Relaxed structures: P63/mmc Ti2AlN(0001) on Fm-3m Au(111)

1 cell of Ti2AlN(0001) on 1 of Au(111), with [1-210] along [10-1]; the film is strained by −2.3% and −2.3% in the plane and +1.4% along its normal. The learned potential PET-MAD placed the film on the substrate, for up to three pairs of terminations. DFT then relaxed up to 6 Å on each side of the interface, with the rest of the substrate held and the rest of the film rigid, and the same atoms of each slab alone.

The interface (2 Al, 5 Au, 2 N and 4 Ti atoms), relaxed in r2SCAN+rVV10:
13
Lattice="2.9074 0 0 -1.4537 2.5178 0 0 0 38.4" pbc="T T F"
Au 0.001 1.676 7.605
Au 1.454 2.514 10.033
Au 1.454 0.839 12.404
Au 0.005 1.677 14.766
Au -1.439 2.51 17.167
Ti 1.46 0.836 19.381
N 0.007 1.674 20.539
Ti -1.446 2.513 21.732
Al 1.461 0.836 23.988
Ti -1.447 2.513 26.214
N 0.006 1.675 27.402
Ti 1.462 0.835 28.591
Al -1.443 2.513 30.834

The strained slab of P63/mmc Ti2AlN(0001) alone (2 Al, 2 N and 4 Ti atoms), relaxed in r2SCAN+rVV10:
8
Lattice="2.9074 0 0 -1.4537 2.5178 0 0 0 25.6" pbc="T T F"
Ti 1.452 0.839 7.074
N -0.01 1.683 8.237
Ti 2.893 0.007 9.421
Al 1.446 0.843 11.68
Ti 2.899 0.003 13.906
N -0.009 1.682 15.095
Ti 1.447 0.842 16.283
Al 2.903 0.002 18.527
